Relaxed surfaces of Pd8CuAg5Hg2 (C2/m)

Miller indices refer to the conventional cell with roughly a = 9.9 Å, b = 5.6 Å, c = 11.3 Å, beta = 124.1°. A slab's termination, or an adsorbate's site, needn't be the most stable one. Unless it was free, the lattice is the bulk crystal's, which may come from another functional.

A (001) slab (5 Ag, 1 Cu, 2 Hg and 8 Pd atoms), relaxed in RPBE with the first 8 atoms held:
16
Lattice="5.7317 0 0 2.8659 5.0344 0 0 0 21.5147" pbc="T T F"
Ag 1.454 0.684 5.883
Ag 4.278 0.684 5.883
Ag 2.866 3.218 6.017
Pd 5.732 3.222 6.034
Hg 5.732 1.606 8.317
Pd 2.866 1.575 8.376
Pd 4.313 4.131 8.364
Pd 7.15 4.131 8.364
Ag 1.449 2.542 10.702
Ag 4.283 2.542 10.702
Pd 2.866 5.03 10.662
Cu 5.732 5.027 10.67
Pd 1.447 0.851 12.913
Pd 4.284 0.851 12.913
Pd 5.732 3.422 12.968
Hg 2.866 3.402 13.306

A (001) slab with O added as an adsorbate (5 Ag, 1 Cu, 2 Hg, 1 O and 8 Pd atoms), relaxed in RPBE with the first 8 atoms held:
17
Lattice="5.7317 0 0 2.8659 5.0344 0 0 0 21.5147" pbc="T T F"
Ag 1.454 0.684 5.883
Ag 4.278 0.684 5.883
Ag 2.866 3.218 6.017
Pd 5.732 3.222 6.034
Hg 5.732 1.606 8.317
Pd 2.866 1.575 8.376
Pd 4.313 4.131 8.364
Pd 7.15 4.131 8.364
Ag 1.442 2.522 10.679
Ag 4.289 2.521 10.679
Pd 2.866 5.016 10.667
Cu 5.732 5.033 10.708
Pd 1.486 0.858 12.982
Pd 4.246 0.858 12.981
Pd 5.731 3.465 12.999
Hg 2.865 3.43 13.16
O 5.731 1.723 14.07

A (001) slab with O added as an adsorbate (5 Ag, 1 Cu, 2 Hg, 1 O and 8 Pd atoms), relaxed in RPBE with the first 8 atoms held:
17
Lattice="5.7317 0 0 2.8659 5.0344 0 0 0 21.5147" pbc="T T F"
Ag 1.454 0.684 5.883
Ag 4.278 0.684 5.883
Ag 2.866 3.218 6.017
Pd 5.732 3.222 6.034
Hg 5.732 1.606 8.317
Pd 2.866 1.575 8.376
Pd 4.313 4.131 8.364
Pd 7.15 4.131 8.364
Cu 2.863 0.001 10.608
Pd 5.73 0.029 10.687
Ag 4.293 2.543 10.701
Ag 7.165 2.542 10.702
Pd 1.408 0.891 13.018
Pd 4.319 0.892 13.017
Pd 5.729 3.361 13.059
Hg 2.862 3.423 13.204
O 2.864 0.044 14.155

A (001) slab with OH added as an adsorbate (5 Ag, 1 Cu, 1 H, 2 Hg, 1 O and 8 Pd atoms), relaxed in RPBE with the first 8 atoms held:
18
Lattice="5.7317 0 0 2.8659 5.0344 0 0 0 21.5147" pbc="T T F"
Hg 2.866 3.415 5.722
Pd 1.448 0.869 6.082
Pd 4.284 0.869 6.082
Pd 5.732 3.438 6.057
Pd 0 0 8.324
Cu 2.866 0 8.324
Ag 1.433 2.517 8.324
Ag 4.299 2.517 8.324
Pd 2.866 1.584 10.628
Pd 4.34 4.173 10.627
Pd 7.124 4.173 10.627
Hg 5.732 1.603 10.702
Ag 2.866 3.238 12.906
Pd 5.732 3.235 12.993
Ag 1.485 0.669 13.13
Ag 4.246 0.669 13.13
O 5.732 1.793 14.639
H 5.732 2.165 15.536

A (001) slab with OH added as an adsorbate (5 Ag, 1 Cu, 1 H, 2 Hg, 1 O and 8 Pd atoms), relaxed in RPBE with the first 8 atoms held:
18
Lattice="5.7317 0 0 2.8659 5.0344 0 0 0 21.5147" pbc="T T F"
Hg 2.866 3.415 5.722
Pd 1.448 0.869 6.082
Pd 4.284 0.869 6.082
Pd 5.732 3.438 6.057
Pd 0 0 8.324
Cu 2.866 0 8.324
Ag 1.433 2.517 8.324
Ag 4.299 2.517 8.324
Pd 2.878 1.579 10.603
Pd 4.337 4.15 10.592
Hg 5.732 1.599 10.721
Pd 7.125 4.165 10.698
Ag 2.979 3.181 12.919
Ag 1.614 0.622 13.018
Pd 5.876 3.162 13.06
Ag 4.416 0.605 13.255
O 5.112 2.172 14.822
H 5.86 1.851 15.354

A (001) slab with OH added as an adsorbate (5 Ag, 1 Cu, 1 H, 2 Hg, 1 O and 8 Pd atoms), relaxed in RPBE with the first 8 atoms held:
18
Lattice="5.7317 0 0 2.8659 5.0344 0 0 0 21.5147" pbc="T T F"
Hg 2.866 3.415 5.722
Pd 1.448 0.869 6.082
Pd 4.284 0.869 6.082
Pd 5.732 3.438 6.057
Pd 0 0 8.324
Cu 2.866 0 8.324
Ag 1.433 2.517 8.324
Ag 4.299 2.517 8.324
Pd 4.317 4.183 10.584
Pd 7.147 4.183 10.584
Pd 2.866 1.608 10.721
Hg 5.732 1.597 10.707
Pd 5.732 3.341 12.847
Ag 2.866 3.271 12.976
Ag 1.488 0.813 13.165
Ag 4.243 0.813 13.165
O 2.867 4.916 14.641
H 2.873 4.887 15.61

A (001) slab with OH added as an adsorbate (5 Ag, 1 Cu, 1 H, 2 Hg, 1 O and 8 Pd atoms), relaxed in RPBE with the first 8 atoms held:
18
Lattice="5.7317 0 0 2.8659 5.0344 0 0 0 21.5147" pbc="T T F"
Ag 1.454 0.684 5.883
Ag 4.278 0.684 5.883
Ag 2.866 3.218 6.017
Pd 5.732 3.222 6.034
Hg 5.732 1.606 8.317
Pd 2.866 1.575 8.376
Pd 4.313 4.131 8.364
Pd 7.15 4.131 8.364
Cu 5.712 5.01 10.641
Ag 1.463 2.523 10.707
Ag 4.285 2.517 10.661
Pd 2.908 5.016 10.696
Pd 4.225 0.825 12.845
Pd 5.675 3.42 12.895
Pd 1.365 0.834 12.984
Hg 2.841 3.46 13.307
O 2.037 1.707 14.823
H 2.751 1.165 15.209
